Relaxed point defects in Fe5Ga (Cmmm)

Each is one defect in a periodic cell, named by the atoms that it adds and removes. Nearby atoms may have rearranged, and its site needn't be the most stable one. Unless it was free, the lattice is the bulk crystal's, which may come from another functional.

One interstitial H atom (Fe35Ga7H, net moment 91.5 μB), relaxed in r2SCAN with the lattice free:
43
Lattice="-7.9287 0 3.0958 -17.8377 -5.935 12.3875 -17.8377 5.935 12.3875" pbc="T T T"
Ga -9.928 0.033 4.623
Fe -9.932 -1.991 6.185
Fe -11.912 0.043 6.188
Fe -9.934 2.04 6.196
Fe -11.908 -1.908 7.73
Ga -13.896 0.033 7.752
Fe -11.915 1.959 7.871
Fe -13.893 -1.994 9.27
Fe -15.891 0.031 9.292
Fe -13.916 2.052 9.317
Fe -17.846 -3.972 10.815
Fe -15.877 -1.92 10.825
Fe -17.857 4.015 10.842
Ga -17.864 0.023 10.857
Fe -15.887 1.963 10.852
Fe -19.818 -3.883 12.35
Fe -17.843 -5.904 12.375
Fe -17.851 -2.019 12.379
Fe -19.846 -0.002 12.41
Fe -19.84 3.941 12.396
Fe -21.819 -3.976 13.796
Ga -21.833 0.015 13.937
Fe -21.826 4.027 13.937
Fe -23.8 -3.895 15.471
Fe -23.801 0.007 15.488
Fe -25.778 2.051 15.509
Fe -23.802 3.944 15.482
Fe -25.786 -3.972 17.027
Fe -27.766 -1.935 17.023
Ga -25.786 0.005 17.027
Fe -27.776 1.964 17.035
Fe -25.786 4.029 17.027
H -29.75 -3.953 18.575
Fe -29.75 -2.007 18.575
Fe -27.77 0.007 18.566
Fe -29.75 2.056 18.575
Fe -31.734 -1.935 20.127
Ga -29.738 0.015 20.117
Fe -31.724 1.964 20.115
Fe -31.725 -0.002 21.644
Fe -33.722 2.051 21.641
Fe -33.72 -2.019 21.676
Ga -33.707 0.023 23.197

One interstitial B atom (BFe60Ga12, net moment 156.9 μB), relaxed in r2SCAN with the lattice free:
73
Lattice="5.9678 -5.9507 6.1979 5.9679 5.9507 6.1979 -5.9678 5.9507 6.1979" pbc="T T T"
Fe 0.005 0.002 3.085
Fe -1.987 2.039 3.089
Fe 1.991 1.99 3.138
Fe 3.982 -1.943 4.631
Ga 1.991 -0.015 4.654
Fe -0.01 1.933 4.656
Fe 3.992 1.933 4.656
Fe -2.008 4 4.663
Fe 1.991 4.009 4.684
Fe 3.995 -3.894 6.193
Fe 5.94 -2.023 6.193
Fe 3.998 -0.01 6.193
Fe -1.995 2.009 6.193
Fe 1.991 2.023 6.193
Fe -0.016 3.915 6.193
Fe 3.999 3.915 6.193
Ga 1.991 -0.015 7.732
Fe -0.01 1.933 7.731
Fe 3.992 1.933 7.731
Fe -2.008 4 7.723
Fe 1.991 4.009 7.702
Fe 5.991 4 7.723
Ga -3.977 5.928 7.744
Ga -0.013 5.97 7.718
Ga 3.996 5.97 7.718
Fe 5.98 -3.989 7.752
Fe 3.982 -1.943 7.755
Ga 5.983 -0.015 7.777
Fe 1.991 1.99 9.249
Fe -0.044 3.919 9.217
Fe 4.027 3.919 9.217
Fe 1.991 6.008 9.213
Fe 0.005 0.002 9.302
Fe 3.977 0.002 9.302
Fe -1.987 2.039 9.298
Fe 5.969 2.039 9.298
Fe 7.959 3.91 9.288
Fe -1.99 5.953 9.282
Fe 0.002 7.989 9.287
Fe 5.924 -2.032 9.367
Fe 7.959 0.057 9.371
Fe 1.991 3.998 10.508
Ga 1.991 -0.023 10.84
Fe 0.012 1.962 10.833
Fe 3.97 1.962 10.833
Fe 5.969 4.008 10.829
Ga 0.016 5.936 10.808
Ga 3.967 5.936 10.808
Fe 1.991 7.879 10.837
Ga 5.954 0.02 10.867
Ga 9.964 0.02 10.867
Fe 7.959 1.984 10.869
Fe 0.023 9.951 10.861
Fe 0.018 0.017 12.391
Fe 3.965 0.017 12.391
Fe 7.959 0.023 12.391
Fe 1.991 1.976 12.391
Fe 5.955 2.057 12.391
B 1.991 3.927 12.391
Fe 4.011 3.928 12.391
Fe 7.959 3.932 12.391
Fe 5.952 5.94 12.391
Fe 1.991 5.953 12.391
Fe 0.01 7.959 12.391
Fe 1.991 9.837 12.391
Fe 3.97 1.962 13.949
Fe 7.959 1.984 13.914
Fe 1.991 7.879 13.946
Fe 5.969 4.008 13.953
Ga 3.967 5.936 13.975
Fe 1.991 3.998 14.275
Fe 7.959 3.91 15.495
Fe 4.027 3.919 15.565

One interstitial C atom (CFe60Ga12, net moment 156.8 μB), relaxed in r2SCAN with the lattice free:
73
Lattice="5.9731 -5.9581 6.1709 5.9731 5.958 6.1709 -5.9731 5.958 6.171" pbc="T T T"
Fe -2.016 2.02 3.143
Fe 2.04 2.02 3.143
Fe 3.996 -1.968 4.62
Ga 2.015 -0.03 4.645
Fe 4.012 1.94 4.642
Fe -1.989 4.005 4.635
Fe 2.014 4.005 4.635
Fe 0.012 1.933 4.657
Fe 4.01 -3.945 6.17
Fe 4.002 -0.025 6.17
Fe -1.992 2.024 6.17
Fe 2.017 2.024 6.17
Fe 0.012 3.913 6.17
Fe 4.001 3.924 6.17
Fe -1.987 5.947 6.17
Fe 2.012 5.947 6.17
Fe 3.996 -1.968 7.721
Ga 2.015 -0.03 7.695
Ga 5.985 0.003 7.703
Fe 0.012 1.933 7.683
Fe 4.012 1.94 7.698
Fe -1.989 4.005 7.706
Fe 2.014 4.005 7.706
Fe 5.985 4.02 7.709
Ga -3.97 5.945 7.738
Ga 3.994 5.945 7.738
Ga 0.012 5.956 7.702
Fe 5.985 -4.007 7.998
Fe 4.001 -0.01 9.249
Fe 7.97 -0.01 9.249
Fe -2.016 2.02 9.198
Fe 2.04 2.02 9.198
Fe 0.012 3.947 9.224
Fe 5.985 -2.011 9.288
Fe 5.985 2.027 9.254
Fe 3.998 3.9 9.261
Fe 7.973 3.9 9.261
Fe -1.972 5.948 9.262
Fe 1.997 5.948 9.262
Fe 5.985 5.907 9.313
Fe 0.012 7.986 9.257
Fe 0.012 1.951 10.513
Ga 2.003 -0.013 10.773
Ga 5.985 -0.002 10.81
Ga 9.967 -0.013 10.773
Fe 3.983 1.933 10.8
Fe 7.988 1.933 10.8
Fe 2.002 3.99 10.791
Fe 5.985 3.967 10.817
Ga 3.983 5.928 10.816
Ga 0.012 5.961 10.809
Fe 1.986 7.898 10.813
Fe 0.012 9.978 10.802
Fe 0.012 0.027 12.341
C 0.012 2.021 12.341
Fe 1.988 2.013 12.341
Fe 5.985 2.012 12.341
Fe 0.012 3.93 12.341
Fe 3.987 3.892 12.341
Fe 7.984 3.892 12.341
Fe 1.995 5.933 12.341
Fe 5.985 5.928 12.341
Fe 0.012 8.013 12.341
Fe 1.997 9.882 12.341
Fe 3.983 1.933 13.883
Fe 7.988 1.933 13.883
Fe 2.002 3.99 13.892
Fe 5.985 3.967 13.865
Ga 3.983 5.928 13.866
Fe 1.986 7.898 13.869
Fe 3.998 3.9 15.422
Fe 7.973 3.9 15.422
Fe 5.985 5.907 15.369

One interstitial O atom (Fe60Ga12O, net moment 158.9 μB), relaxed in r2SCAN with the lattice free:
73
Lattice="5.9752 -5.9598 6.1996 5.9752 5.9597 6.1997 -5.9752 5.9597 6.1997" pbc="T T T"
Fe -1.986 2.038 3.099
Fe 1.944 2.043 3.165
Fe -1.986 4.012 4.623
Fe 3.989 -1.972 4.67
Ga 1.984 -0.012 4.666
Fe -0.014 1.953 4.668
Fe 3.989 1.955 4.677
Fe 1.984 4.029 4.656
Fe 3.989 -3.923 6.195
Fe 3.989 -0.008 6.195
Fe 1.98 2.047 6.195
Fe -1.986 2.064 6.195
Fe -0.011 3.948 6.195
Fe 3.989 3.938 6.195
Fe -1.986 5.881 6.195
Fe 3.989 -1.972 7.72
Ga 1.984 -0.012 7.725
Ga 5.995 -0.012 7.725
Fe -0.014 1.953 7.722
Fe 3.989 1.955 7.713
Fe 1.984 4.029 7.734
Fe 5.995 4.029 7.734
Ga 3.989 5.982 7.721
Fe 5.977 -4.009 7.753
Fe -1.986 4.012 7.767
Ga -3.984 5.953 7.803
Ga 0.012 5.953 7.803
Fe 3.989 -0.044 9.224
Fe 1.944 2.043 9.225
Fe 6.035 2.043 9.225
Fe 3.989 3.981 9.247
Fe 5.976 -2.049 9.283
Fe 7.99 0.009 9.286
Fe -1.986 2.038 9.291
Fe 0.001 3.911 9.307
Fe 7.978 3.911 9.307
Fe 2.015 5.969 9.304
Fe 5.964 5.969 9.304
Fe -1.986 5.916 9.365
Fe 0.06 8.003 9.365
Fe 3.989 1.974 10.505
Ga 1.992 -0.007 10.787
Ga 5.987 -0.007 10.787
Fe 0.002 1.951 10.837
Fe 7.977 1.951 10.837
Fe 1.994 4.017 10.822
Fe 5.984 4.017 10.822
Ga 9.965 0.022 10.869
Ga 0.02 5.948 10.865
Ga 3.989 5.98 10.858
Fe 2.017 7.913 10.868
Fe 0.019 9.988 10.855
Fe 0.034 0.017 12.395
Fe 7.945 0.017 12.395
Fe 1.941 2.045 12.395
O 3.989 1.976 12.395
Fe 6.038 2.045 12.395
Fe 0.014 3.913 12.395
Fe 7.964 3.913 12.395
Fe 3.989 3.954 12.395
Fe 2.007 5.942 12.395
Fe 5.972 5.942 12.395
Fe 0.024 8.006 12.395
Fe 2.015 9.908 12.395
Ga 3.989 5.98 13.931
Fe 2.017 7.913 13.922
Fe 7.977 1.951 13.953
Fe 1.994 4.017 13.967
Fe 5.984 4.017 13.967
Fe 3.989 1.974 14.285
Fe 7.978 3.911 15.483
Fe 3.989 3.981 15.542
Fe 5.964 5.969 15.485

One interstitial F atom (FFe60Ga12, net moment 159.4 μB), relaxed in r2SCAN with the lattice free:
73
Lattice="5.9898 -5.9744 6.2037 5.9898 5.9744 6.2038 -5.9898 5.9744 6.2038" pbc="T T T"
Fe -0.008 0.008 3.099
Fe -1.991 2.038 3.087
Fe 1.943 2.056 3.172
Fe -1.991 3.973 4.57
Fe 3.999 -1.967 4.672
Ga 1.986 -0.004 4.671
Fe -0.014 1.954 4.665
Fe 3.999 1.966 4.696
Fe 1.986 4.042 4.666
Fe 3.999 -3.92 6.199
Fe 3.999 -0.006 6.199
Fe -1.991 2.056 6.199
Fe 1.976 2.057 6.199
Fe -3.958 3.946 6.199
Fe -0.024 3.946 6.199
Fe 3.999 3.954 6.199
Fe -1.991 5.692 6.199
Fe 3.999 -1.967 7.727
Ga 1.986 -0.004 7.728
Ga 6.013 -0.004 7.728
Fe -0.014 1.954 7.734
Fe 3.999 1.966 7.702
Fe 1.986 4.042 7.732
Fe 6.012 4.042 7.732
Ga 3.999 6.004 7.714
Fe 5.975 -4.013 7.768
Fe -1.991 3.973 7.829
Ga -3.99 5.973 7.812
Ga 0.009 5.973 7.812
Fe 3.999 -0.035 9.232
Fe 1.943 2.056 9.227
Fe 6.055 2.056 9.227
Fe 3.999 4.009 9.23
Fe 5.999 -2.049 9.281
Fe -0.008 0.008 9.299
Fe 8.006 0.008 9.299
Fe -1.991 2.038 9.311
Fe 0.01 3.925 9.321
Fe 7.989 3.925 9.321
Fe 2.016 5.982 9.303
Fe -1.991 5.94 9.37
Fe 0.066 8.03 9.376
Fe 3.999 2.031 10.454
Ga 2 -0.001 10.79
Ga 5.999 -0.001 10.79
Fe -0.014 1.961 10.834
Fe 8.013 1.961 10.834
Fe 2.003 4.03 10.826
Fe 5.995 4.03 10.826
Ga 3.999 6.004 10.839
Ga 9.989 0.03 10.889
Ga 0.023 5.97 10.874
Fe 2.022 7.929 10.869
Fe 0.022 10.017 10.87
Fe 0.041 0.025 12.403
Fe 7.957 0.025 12.403
F 3.999 1.795 12.403
Fe 1.867 2.079 12.403
Fe 6.131 2.079 12.403
Fe 0.012 3.933 12.403
Fe 7.987 3.933 12.403
Fe 3.999 4.017 12.403
Fe 2.025 5.959 12.403
Fe 5.973 5.959 12.403
Fe 0.033 8.031 12.403
Fe 2.022 7.929 13.937
Fe 8.013 1.961 13.972
Fe 2.003 4.03 13.98
Fe 5.995 4.03 13.98
Ga 3.999 6.004 13.967
Fe 3.999 2.031 14.352
Fe 7.989 3.925 15.485
Fe 3.999 4.009 15.576

One interstitial Al atom (AlFe60Ga12, net moment 153.5 μB), relaxed in r2SCAN with the lattice free:
73
Lattice="5.9773 -6.0022 6.2141 5.9773 6.0028 6.2148 -5.9773 6.0028 6.2148" pbc="T T T"
Fe -0.008 0.066 3.146
Fe -1.992 2.166 3.123
Fe 1.979 -1.952 3.153
Fe 1.972 2.104 3.16
Fe 3.985 -1.893 4.691
Ga 1.969 0.075 4.712
Fe -0.016 2.006 4.729
Fe 3.985 2.042 4.675
Fe 1.985 4.111 4.67
Fe -1.992 3.916 4.987
Fe 3.985 4.135 6.139
Fe 3.985 -3.982 6.156
Fe 3.985 0.079 6.225
Fe 1.946 2.137 6.213
Fe -0.02 0.073 6.311
Fe 0.039 4.025 6.292
Fe -1.992 6.059 6.291
Fe -1.992 2.027 6.353
Fe 3.985 -2.088 7.502
Fe 3.985 2.255 7.491
Fe 5.968 -3.998 7.778
Fe 0.003 2.044 7.837
Fe -1.992 4.11 7.842
Fe 2.004 4.143 7.777
Fe 5.966 4.143 7.777
Ga -3.994 6.085 7.812
Ga 0.009 6.085 7.812
Ga 3.985 6.069 7.804
Ga 2.043 0.071 7.85
Ga 5.927 0.071 7.85
Fe 3.985 -0.918 9.346
Fe 3.985 1.034 9.3
Fe 1.973 2.236 9.345
Fe 5.997 2.236 9.345
Fe 5.994 -2.096 9.361
Fe 0.046 0.077 9.369
Fe 7.924 0.077 9.369
Fe -1.992 2.179 9.388
Fe 3.985 3.988 9.372
Fe 0.014 4.051 9.367
Fe -1.992 6.058 9.382
Fe 2.001 6.069 9.36
Fe 0.021 8.107 9.375
Ga 9.962 0.078 10.816
Ga 2.072 0.083 10.853
Ga 5.898 0.083 10.853
Fe 0.015 2.045 10.892
Fe 7.955 2.045 10.892
Fe 2.006 4.136 10.929
Fe 5.964 4.136 10.929
Ga 0.024 6.078 10.927
Ga 3.985 6.12 10.886
Fe 2.009 8.009 10.944
Fe 0.008 10.114 10.885
Fe 3.985 2.148 11.153
Fe 0.013 0.073 12.411
Fe 7.958 0.073 12.411
Fe 0.049 4.024 12.433
Fe 7.922 4.024 12.433
Fe 0.047 8.139 12.427
Fe 1.968 2.141 12.505
Fe 6.002 2.141 12.505
Fe 2.013 6.075 12.525
Fe 1.954 10.028 12.507
Al 3.985 4.05 12.608
Fe 7.98 2.004 13.993
Fe 3.985 1.989 14.084
Fe 1.951 4.118 14.074
Fe 6.019 4.118 14.074
Fe 1.99 8.047 14.052
Ga 3.985 6.135 14.16
Fe 7.954 3.907 15.576
Fe 3.985 3.997 15.555
